Relaxed structures from a DFT study of an O vacancy near the interface of amorphous HfO2 on amorphous InGa3Zn2O8

They can include metastable forms and reference structures, such as a clean host or a free molecule. Learned potentials proposed many of the starting structures, and made any amorphous part.

A reaction's end (Ga30HHf40In10O159Zn20, charge +1), relaxed in HSE06:
260
Lattice="11 0 0 0 11 0 0 0 25.96" pbc="T T T"
O 6.228 8.427 0.026
Ga 0.848 4.854 0.153
O 0.624 1.338 0.402
Ga 1.784 9.387 0.567
O 4.276 0.019 0.677
O 4.499 5.767 0.741
O 10.254 5.872 0.948
O 0.406 8.168 0.883
O 3.415 8.476 0.901
Zn 4.773 1.907 1.035
In 9.756 2.411 1.081
O 7.732 9.971 1.292
O 1.809 5.552 1.629
Zn 7.298 0.841 1.685
O 7.172 5.829 1.697
Zn 7.043 8.001 1.774
In 9.798 9.801 1.812
O 1.076 10.39 1.985
Ga 1.415 1.296 2.131
O 6.289 2.649 2.128
Zn 5.678 4.585 2.053
Ga 4.482 9.788 2.08
O 3.166 2.042 2.256
O 0.626 3.083 2.331
Ga 0.511 6.804 2.251
In 3.466 6.789 2.425
O 8.95 7.782 2.381
O 9.353 0.872 2.497
Ga 8.866 5.727 2.521
Zn 2.555 3.895 2.642
O 9.053 3.777 2.694
O 5.21 8.091 2.86
O 5.764 0.068 2.977
O 1.733 7.863 3.128
O 4.191 4.911 3.344
O 3.352 10.145 3.498
Zn 7.555 2.862 3.623
O 10.605 5.86 3.563
Ga 10.819 4.045 3.681
Zn 4.017 0.962 3.775
Ga 1.531 9.649 3.758
O 1.144 0.869 4.046
O 10.321 9.617 3.953
O 8.194 6.052 4.323
In 10.073 0.705 4.549
In 9.04 7.968 4.522
Ga 6.729 10.653 4.457
O 1.916 4.162 4.609
Ga 5.429 7.894 4.709
O 7.079 8.891 4.689
O 7.991 0.982 4.938
O 3.432 6.895 4.862
O 10.406 2.921 5.077
O 6.598 3.579 5.089
Ga 3.496 5.077 5.134
O 3.73 1.812 5.433
In 1.756 2.251 5.51
Ga 7.198 5.207 5.561
O 1.614 9.302 5.612
O 5.848 6.427 5.697
O 5.849 0.192 5.984
Ga 2.72 7.986 6.127
Zn 5.074 2.929 6.188
O 4.538 8.672 6.335
O 9.697 7.937 6.472
O 10.622 0.284 6.572
Zn 0 9.357 6.695
Ga 7.395 1.099 6.761
Ga 10.332 3.48 6.845
O 4.029 4.511 6.821
Ga 4.734 10.331 7.12
O 0.951 2.721 7.336
O 7.916 5.194 7.281
O 10.498 5.223 7.252
Zn 5.642 7.205 7.416
H 3.137 10.779 7.479
O 6.286 2.314 7.584
O 9.017 2.373 7.563
Ga 9.089 6.643 7.631
O 2.058 7.391 7.72
O 8.207 10.803 7.848
Ga 9.828 0.691 8.179
O 7.38 7.652 8.216
Zn 0.893 5.899 8.294
O 5.717 10.377 8.633
In 7.634 3.616 8.701
O 0.468 9.723 8.652
Ga 4.178 4.65 8.785
O 4.537 6.634 8.89
Ga 7.427 9.406 8.872
Ga 2.216 10.246 8.909
Zn 1.784 2.626 8.985
O 3.764 2.845 9.121
Zn 5.467 1.525 9.207
O 10.187 6.882 9.224
Ga 2.848 7.341 9.465
O 5.977 4.628 9.571
O 2.361 5.418 9.586
O 3.465 9.128 9.613
O 1.974 0.745 9.865
O 9.903 0.984 10.004
Ga 10.732 8.662 10.018
O 7.168 2.045 10.105
O 8.956 9.303 10.116
In 6.303 6.628 10.21
O 8.854 4.146 10.436
O 6.429 8.823 10.48
O 1.343 7.778 10.605
Ga 9.548 5.846 10.69
Ga 4.871 9.878 10.695
O 4.803 0.697 10.785
O 1.172 3.079 10.76
Ga 8.316 0.928 11.009
Zn 0.504 0.44 11.081
In 3.286 1.989 11.202
O 8.136 6.841 11.159
Ga 1.849 4.763 11.415
Zn 7.263 3.461 11.591
O 3.555 4.006 11.675
O 10.977 5.267 11.675
Ga 7.963 8.794 11.675
O 0.118 9.587 11.825
O 5.078 6.66 11.883
In 10.296 3.125 12.048
O 7.7 10.673 12.194
O 4.548 9.362 12.402
O 8.385 2.083 12.499
Ga 4.73 5.04 12.543
Ga 1.144 8.006 12.491
O 0.002 1.262 12.774
O 2.111 6.285 12.821
O 2.792 0.909 12.896
O 6.237 4.111 12.987
Zn 5.712 8.041 13.203
O 1.28 3.683 13.326
O 10.594 7.369 13.377
O 7.618 8.227 13.36
Zn 10.407 10.413 13.442
Zn 3.452 10.201 13.623
O 9.713 4.182 13.817
Hf 0.264 5.494 13.872
Hf 7.421 0.779 14.09
Hf 1.56 1.894 14.105
O 2.109 8.591 14.05
O 4.306 5.218 14.384
Zn 8.93 7.433 14.528
O 5.731 2.007 14.717
Hf 3.187 6.905 14.714
O 8.95 10.672 14.708
O 4.929 7.914 14.974
O 0.564 10.813 15.042
Hf 5.756 3.999 15.054
O 8.466 2.113 15.335
O 6.14 10.598 15.269
O 1.669 5.656 15.369
O 3.017 2.397 15.493
O 3.31 10.552 15.52
O 7.346 5.033 15.606
O 10.09 5.927 15.612
O 0.375 2.213 15.739
Hf 9.153 4.061 15.819
Hf 9.947 0.839 16.098
Hf 4.607 0.959 16.113
O 7.966 7.875 16.154
Hf 1.577 9.447 16.151
Hf 6.174 8.838 16.429
O 2.709 7.666 16.597
O 0.002 8.095 16.701
O 5.418 3.947 17.041
Hf 1.827 2.979 17.143
O 10.964 4.11 17.073
Hf 0.686 6.188 17.079
O 10.123 10.37 17.485
O 5.949 1.198 17.61
O 5.494 7.171 17.56
O 8.455 4.263 17.733
Hf 9.14 8.48 17.737
Hf 6.856 5.599 17.812
O 9.531 1.825 17.874
O 3.501 1.868 17.881
O 4.946 9.698 17.912
O 7.495 9.679 17.895
O 2.163 10.075 17.889
O 2.18 4.814 18.011
Hf 3.691 8.066 18.432
O 1.056 1.76 18.542
O 8.249 6.833 18.686
Hf 5.274 2.824 18.8
Hf 10.063 3.638 18.912
O 10.763 5.753 18.921
O 1.665 7.501 18.99
Hf 10.075 0.407 19.238
Hf 6.405 10.923 19.2
Hf 2.676 0.488 19.304
O 6.107 4.731 19.442
O 10.139 8.424 19.543
O 3.839 6.428 19.661
O 6.907 2.081 19.805
Hf 1.782 5.61 19.916
O 4.624 0.926 19.981
O 3.268 9.405 20.088
O 8.361 10.794 20.1
O 0.779 10.774 20.165
O 0.742 3.883 20.328
O 8.88 4.516 20.302
O 9.89 2.06 20.442
O 4.192 3.437 20.435
Hf 9.46 6.504 20.446
Hf 0.968 8.762 20.501
O 6.134 9.745 20.912
O 2.369 1.581 21.127
Hf 4.728 5.324 21.178
Hf 7.564 3.282 21.268
O 0.405 6.788 21.275
O 8.054 7.688 21.327
Hf 0.571 2.268 21.518
O 2.656 5.599 21.746
Hf 8.086 9.634 21.786
Hf 4.372 9.056 21.861
O 10.258 9.464 21.926
Hf 4.208 2.004 21.988
O 6.619 4.925 21.993
O 5.272 7.187 22.01
O 2.278 8.442 22.14
O 6.212 2.164 22.522
O 9.117 5.742 22.526
O 4.251 10.97 22.537
O 8.683 2.801 22.901
O 4.223 3.966 22.902
Hf 7.212 6.699 22.947
O 0.491 3.447 23.128
Hf 1.625 6.777 23.063
O 0.421 0.929 23.237
O 7.107 8.745 23.446
O 8.651 10.746 23.476
Hf 10.644 10.149 23.721
Hf 9.676 4.327 23.811
O 3.165 1.715 24.022
O 0.351 8.22 23.989
O 4.239 8.934 24.017
Hf 7.086 2.239 24.41
O 3.076 6.351 24.418
O 0.283 5.795 24.502
O 5.763 5.978 24.469
Hf 3.932 10.872 24.566
O 6.093 0.335 24.727
Hf 1.274 2.159 24.668
Hf 4.122 4.486 24.771
O 8.396 6.771 24.769
O 8.021 3.999 24.983
O 1.93 10.336 24.985
Hf 7.485 9.925 25.11
Hf 4.601 7.465 25.343
O 5.41 3.03 25.432
Hf 10.173 7.368 25.377
O 10.653 3.498 25.524
O 2.315 3.814 25.481
O 9.588 9.437 25.477
Zn 7.215 5.536 25.778
O 8.224 1.385 25.908

A reaction's end (Ga30HHf40In10O159Zn20, charge +1), relaxed in HSE06:
260
Lattice="11 0 0 0 11 0 0 0 25.96" pbc="T T T"
O 6.198 8.441 0.04
Ga 0.819 4.885 0.152
O 0.564 1.355 0.38
Ga 1.754 9.386 0.521
O 4.215 0.026 0.659
O 4.455 5.795 0.764
O 0.461 8.11 0.829
O 10.209 5.892 0.949
O 3.38 8.49 0.932
Zn 4.715 1.919 0.991
In 9.725 2.445 1.102
O 7.691 10.001 1.288
O 1.771 5.565 1.65
Zn 7.246 0.875 1.684
O 7.149 5.871 1.701
Zn 7.025 8.026 1.782
In 9.738 9.873 1.817
O 0.971 10.403 1.904
Zn 5.618 4.629 2.018
Ga 1.362 1.308 2.107
O 6.219 2.678 2.097
Ga 4.409 9.802 2.081
O 3.106 2.043 2.198
Ga 0.476 6.83 2.249
O 0.566 3.073 2.33
O 8.963 7.846 2.373
Ga 8.855 5.753 2.513
In 3.413 6.797 2.493
O 9.253 0.919 2.571
Zn 2.53 3.887 2.596
O 9.034 3.823 2.675
O 5.712 0.068 2.929
O 5.147 8.105 2.901
O 1.659 7.907 3.174
O 4.146 4.883 3.336
Zn 7.49 3.024 3.525
O 3.244 10.21 3.467
O 10.573 5.888 3.565
Zn 4.02 1.001 3.743
Ga 10.864 4.079 3.722
Ga 1.413 9.708 3.663
O 1.075 0.832 4.037
O 10.362 9.65 3.978
O 8.16 6.111 4.303
Ga 6.641 10.646 4.433
O 1.808 4.152 4.546
In 9.064 7.992 4.517
In 9.969 0.742 4.637
Ga 5.493 7.899 4.72
O 7.09 8.896 4.665
O 3.283 6.768 4.864
O 10.369 2.939 5.098
O 6.613 3.613 5.054
Ga 3.448 4.956 5.127
O 7.934 0.731 5.183
O 3.706 2.073 5.246
In 1.707 2.237 5.478
Ga 7.218 5.226 5.565
O 5.836 6.419 5.704
O 1.648 9.316 5.658
O 5.517 0.142 5.827
H 2.061 10.115 6.019
Zn 5.158 2.887 6.176
Ga 2.771 7.852 6.183
O 4.515 8.608 6.296
O 9.696 7.981 6.477
O 10.773 0.364 6.624
O 4.062 4.474 6.809
Ga 7.05 0.593 6.942
Ga 10.414 3.588 6.853
Zn 10.868 9.418 6.88
O 10.604 5.349 7.142
Ga 4.452 10.326 7.145
O 8.001 5.162 7.246
O 1.08 2.892 7.298
Zn 5.675 7.242 7.416
O 6.36 2.201 7.547
Ga 9.152 6.624 7.623
O 9.25 2.535 7.765
O 2.077 7.388 7.768
O 8.41 10.708 7.881
Ga 9.865 0.831 8.193
O 7.433 7.597 8.229
O 5.973 10.418 8.242
Zn 0.929 5.883 8.358
In 7.674 3.566 8.674
O 0.618 9.687 8.684
Ga 2.434 10.306 8.739
Ga 4.2 4.645 8.751
O 4.57 6.635 8.879
Ga 7.535 9.348 8.881
Zn 1.823 2.58 8.964
O 3.811 2.837 9.127
Zn 5.462 1.578 9.197
O 10.224 6.845 9.236
O 6.015 4.609 9.497
Ga 2.895 7.351 9.509
O 2.418 5.404 9.601
O 3.527 9.113 9.719
O 2.028 0.727 9.825
Ga 10.832 8.661 10.036
O 9.93 0.957 10.052
O 7.178 2.027 10.115
In 6.333 6.6 10.18
O 9.031 9.234 10.155
O 6.453 8.857 10.431
O 8.869 4.132 10.474
O 1.379 7.711 10.641
O 4.814 0.614 10.685
O 1.202 3.057 10.739
Ga 9.569 5.835 10.709
Ga 4.878 9.814 10.827
Zn 0.57 0.391 11.041
Ga 8.329 0.906 11.021
In 3.315 1.941 11.181
O 8.136 6.817 11.165
Ga 1.885 4.724 11.414
Zn 7.307 3.452 11.604
O 3.59 3.962 11.682
O 0.013 5.244 11.678
Ga 7.992 8.767 11.682
O 0.195 9.569 11.847
O 5.118 6.648 11.871
In 10.325 3.09 12.017
O 7.714 10.641 12.198
O 8.401 2.051 12.517
Ga 4.749 5.025 12.533
Ga 1.18 7.978 12.514
O 4.67 9.363 12.539
O 0.061 1.242 12.749
O 2.155 6.261 12.848
O 2.859 0.887 12.904
O 6.26 4.103 12.985
O 1.325 3.662 13.311
Zn 5.78 7.953 13.26
O 10.631 7.338 13.385
O 7.672 8.197 13.372
Zn 10.448 10.417 13.431
Zn 3.471 10.176 13.676
O 9.753 4.141 13.816
Hf 0.296 5.458 13.867
Hf 7.445 0.754 14.094
Hf 1.595 1.876 14.092
O 2.142 8.573 14.074
O 4.332 5.201 14.378
Zn 8.975 7.41 14.552
O 5.757 1.99 14.716
Hf 3.204 6.874 14.735
O 8.99 10.662 14.703
Hf 5.777 3.981 15.049
O 4.956 7.87 15.009
O 0.6 10.805 15.046
O 8.485 2.094 15.343
O 6.162 10.582 15.289
O 1.688 5.619 15.382
O 3.046 2.386 15.49
O 7.366 5.018 15.598
O 10.106 5.908 15.605
O 3.329 10.536 15.563
O 0.402 2.211 15.722
Hf 9.168 4.043 15.813
Hf 9.979 0.832 16.095
Hf 4.628 0.953 16.118
O 7.975 7.859 16.166
Hf 1.585 9.43 16.166
Hf 6.188 8.828 16.45
O 2.711 7.646 16.614
O 0.006 8.079 16.702
O 5.434 3.949 17.042
Hf 1.842 2.976 17.133
O 10.97 4.096 17.077
Hf 0.69 6.171 17.078
O 10.146 10.361 17.483
O 5.962 1.199 17.617
O 5.504 7.167 17.588
O 8.465 4.258 17.732
Hf 9.15 8.475 17.743
Hf 6.864 5.592 17.814
O 9.546 1.816 17.871
O 3.514 1.866 17.879
O 4.962 9.696 17.934
O 7.511 9.677 17.905
O 2.179 10.047 17.907
O 2.182 4.809 18.018
Hf 3.692 8.068 18.445
O 1.075 1.751 18.526
O 8.253 6.829 18.696
Hf 5.279 2.824 18.801
Hf 10.065 3.634 18.913
O 10.763 5.755 18.922
O 1.667 7.505 19.007
Hf 10.072 0.398 19.238
Hf 6.405 10.92 19.205
Hf 2.679 0.489 19.3
O 6.125 4.722 19.451
O 10.136 8.431 19.552
O 3.836 6.42 19.66
O 6.907 2.085 19.813
Hf 1.777 5.612 19.918
O 4.625 0.933 19.985
O 3.275 9.404 20.103
O 8.356 10.8 20.106
O 0.782 10.776 20.16
O 0.744 3.883 20.325
O 8.888 4.515 20.314
O 9.901 2.054 20.435
O 4.191 3.445 20.433
Hf 9.453 6.509 20.452
Hf 0.968 8.768 20.507
O 6.129 9.754 20.92
O 2.365 1.582 21.122
Hf 4.715 5.332 21.183
Hf 7.544 3.305 21.266
O 0.393 6.794 21.281
O 8.052 7.702 21.339
Hf 0.569 2.272 21.517
O 2.645 5.615 21.751
Hf 8.082 9.649 21.794
Hf 4.369 9.066 21.872
O 10.248 9.499 21.929
Hf 4.198 2.013 21.985
O 6.601 4.942 22.005
O 5.259 7.196 22.012
O 2.265 8.455 22.151
O 6.196 2.18 22.527
O 9.097 5.759 22.537
O 4.247 10.983 22.539
O 8.665 2.811 22.898
O 4.2 3.976 22.898
Hf 7.191 6.719 22.953
O 0.476 3.466 23.123
Hf 1.603 6.792 23.065
O 0.405 0.952 23.234
O 7.071 8.769 23.444
O 8.638 10.754 23.497
Hf 10.637 10.172 23.731
Hf 9.659 4.335 23.806
O 3.136 1.731 24.021
O 0.314 8.234 23.974
O 4.214 8.944 24.033
Hf 7.067 2.261 24.412
O 3.051 6.369 24.426
O 0.257 5.814 24.503
O 5.731 5.996 24.485
Hf 3.902 10.886 24.558
O 6.075 0.353 24.742
Hf 1.245 2.191 24.666
Hf 4.097 4.507 24.761
O 8.356 6.817 24.775
O 1.889 10.344 24.95
O 7.993 4.029 24.972
Hf 7.459 9.935 25.11
O 5.383 3.051 25.418
Hf 10.148 7.391 25.375
Hf 4.569 7.478 25.37
O 10.628 3.527 25.527
O 2.291 3.839 25.489
O 9.583 9.462 25.508
Zn 7.202 5.565 25.781
O 8.202 1.425 25.929
